Relaxed crystal structures

Sc5Si2S3 (C2/m), relaxed in r2SCAN:
{"group": "I2/m", "cell": {"a": 8.405, "b": 5.324, "c": 8.446, "beta": 89.72}, "sites": [["S", "2a", 0, 0, 0], ["Si", "4i", 0.2005, 0, 0.4002], ["S", "4i", 0.3974, 0, 0.7975], ["Sc", "2b", 0, 0.5, 0], ["Sc", "4i", 0.2009, 0.5, 0.4012], ["Sc", "4i", 0.4003, 0.5, 0.8033]]}

Sc5Si2S3 (Cmmm), relaxed in r2SCAN:
{"group": "Cmmm", "cell": {"a": 3.691, "b": 25.626, "c": 3.783}, "sites": [["Sc", "2a", 0, 0, 0], ["S", "2c", 0.5, 0, 0.5], ["S", "4i", 0, 0.0989, 0], ["Sc", "4i", 0, 0.1974, 0], ["Sc", "4j", 0, 0.3915, 0.5], ["Si", "4j", 0, 0.2827, 0.5]]}

Sc5Si2S3 (Pmmn), relaxed in r2SCAN:
{"group": "Pmmn", "origin": 2, "cell": {"a": 3.807, "b": 3.673, "c": 25.548}, "sites": [["Sc", "2a", 0.25, 0.25, 0.0425], ["Si", "2a", 0.25, 0.25, 0.9339], ["Si", "2b", 0.25, 0.75, 0.8701], ["Sc", "2b", 0.25, 0.75, 0.1501], ["Sc", "2b", 0.25, 0.75, 0.7603], ["S", "2b", 0.25, 0.75, 0.2488], ["S", "2b", 0.25, 0.75, 0.6535], ["Sc", "2b", 0.25, 0.75, 0.3482], ["Sc", "2b", 0.25, 0.75, 0.5495], ["S", "2b", 0.25, 0.75, 0.4488]]}
